Relaxed structures: Fm-3m Na2Se(111) on Fd-3m Ge(111)

3 cells of Na2Se(111) on 4 of Ge(111), with [11-2] along [10-1]; the film is strained by −3.0% and −3.0% in the plane and +2.0% along its normal. The learned potential PET-MAD placed the film on the substrate, for up to three pairs of terminations. DFT then relaxed up to 6 Å on each side of the interface, with the rest of the substrate held and the rest of the film rigid, and the same atoms of each slab alone.

The interface (56 Ge, 4 H, 30 Na and 15 Se atoms), relaxed in r2SCAN+rVV10:
105
Lattice="8.0016 0 0 -4.0008 6.9296 0 0 0 56" pbc="T T F"
H 2.011 1.156 6.685
H 6.012 1.156 6.685
H 0.01 4.621 6.685
H 4.011 4.621 6.685
Ge 2.009 1.157 8.227
Ge 6.01 1.157 8.227
Ge 0.009 4.622 8.227
Ge 4.01 4.622 8.227
Ge 0.008 2.312 9.006
Ge 4.009 2.312 9.006
Ge -1.992 5.776 9.006
Ge 2.008 5.776 9.006
Ge 0.007 2.311 11.451
Ge 4.008 2.311 11.451
Ge -1.993 5.775 11.451
Ge 2.008 5.775 11.451
Ge 0.007 0.001 12.273
Ge 4.008 0.001 12.273
Ge -1.993 3.465 12.273
Ge 2.007 3.465 12.273
Ge 0 0 14.722
Ge 4.001 0 14.722
Ge -2 3.465 14.722
Ge 2 3.465 14.722
Ge 2 1.155 15.539
Ge 6.001 1.155 15.539
Ge 0 4.62 15.539
Ge 4.001 4.62 15.539
Ge 2 1.155 17.989
Ge 6.001 1.155 17.989
Ge 0 4.62 17.989
Ge 4.001 4.62 17.989
Ge 0 2.31 18.806
Ge 4.001 2.31 18.806
Ge -2 5.775 18.806
Ge 2 5.775 18.806
Ge 0 2.31 21.256
Ge 4.001 2.31 21.256
Ge -2 5.775 21.256
Ge 2 5.775 21.256
Ge 0 0 22.072
Ge 4.001 0 22.072
Ge -2 3.465 22.072
Ge 2 3.465 22.072
Ge 3.987 0.004 24.519
Ge 5.99 3.435 24.517
Ge 1.989 3.46 24.536
Ge 3.993 6.926 24.552
Ge -0.043 4.627 25.307
Ge 4.004 4.602 25.334
Ge 5.971 1.141 25.367
Ge 1.995 1.156 25.37
Ge 6.06 0.977 27.812
Ge 0.151 4.461 27.777
Ge 4.018 4.592 27.824
Ge 1.93 1.231 27.88
Ge -1.875 5.759 28.147
Ge 4.083 2.246 28.66
Ge -0.132 2.256 28.814
Ge 2.038 5.647 28.798
Na -2.478 4.911 31.042
Se 4.068 2.384 31.23
Na 1.187 2.431 31.26
Na 1.507 6.822 31.266
Se 0.084 0.061 32.529
Se 0.021 4.715 32.557
Na -1.363 2.384 33.236
Na 2.734 0.111 33.332
Na 2.758 4.637 33.255
Na 0.025 0.055 35.336
Na 0.029 4.669 35.35
Na 4.03 2.366 35.65
Se 2.694 0.053 36.395
Se -1.307 2.363 36.395
Se 2.694 4.673 36.395
Na 5.36 0.053 37.417
Na 1.359 2.363 37.417
Na -2.642 4.673 37.417
Na 2.692 0.052 39.341
Na -1.308 2.362 39.341
Na 2.692 4.672 39.341
Se 5.361 0.053 40.364
Se 1.36 2.363 40.364
Se -2.641 4.673 40.364
Na 0.025 0.053 41.385
Na 4.026 2.363 41.385
Na 0.025 4.673 41.385
Na 5.36 0.052 43.309
Na 1.359 2.362 43.309
Na -2.642 4.672 43.309
Se 0.027 0.053 44.332
Se 4.027 2.363 44.332
Se 0.027 4.673 44.332
Na 2.688 0.051 45.353
Na -1.313 2.361 45.353
Na 2.688 4.67 45.353
Na 0.036 0.058 47.261
Na 4.036 2.368 47.261
Na 0.036 4.678 47.261
Se 2.701 0.055 48.324
Se -1.3 2.365 48.324
Se 2.701 4.675 48.324
Na 5.365 0.054 49.277
Na 1.365 2.364 49.277
Na -2.636 4.674 49.277

The strained slab of Fm-3m Na2Se(111) alone (30 Na and 15 Se atoms), relaxed in r2SCAN+rVV10:
45
Lattice="8.0016 0 0 -4.0008 6.9296 0 0 0 32" pbc="T T F"
Na 5.307 0.021 7.091
Na 1.312 2.328 7.091
Na 5.306 4.635 7.092
Se 7.978 0.017 8.038
Se -0.024 4.637 8.037
Se 3.978 2.327 8.05
Na 2.642 0.014 9.104
Na 6.648 2.327 9.104
Na 2.641 4.64 9.104
Na 7.975 0.019 11
Na 3.975 2.329 11.008
Na -0.026 4.639 10.999
Se 2.642 0.019 12.028
Se 6.643 2.329 12.028
Se 2.642 4.638 12.028
Na 5.308 0.019 13.05
Na 1.307 2.329 13.05
Na 5.308 4.638 13.05
Na 2.641 0.018 14.973
Na 6.642 2.328 14.973
Na 2.641 4.637 14.973
Se 5.309 0.019 15.996
Se 1.309 2.329 15.996
Se 5.309 4.638 15.996
Na 7.975 0.019 17.018
Na 3.974 2.329 17.018
Na -0.026 4.638 17.018
Na 5.308 0.018 18.942
Na 1.307 2.328 18.942
Na 5.308 4.637 18.942
Se 7.977 0.019 19.964
Se 3.976 2.329 19.964
Se -0.025 4.638 19.964
Na 2.636 0.016 20.985
Na 6.637 2.326 20.985
Na 2.637 4.636 20.985
Na 7.986 0.024 22.893
Na 3.985 2.334 22.893
Na -0.016 4.644 22.893
Se 2.649 0.021 23.956
Se 6.65 2.331 23.956
Se 2.649 4.641 23.956
Na 5.314 0.02 24.909
Na 1.313 2.33 24.909
Na 5.314 4.639 24.909
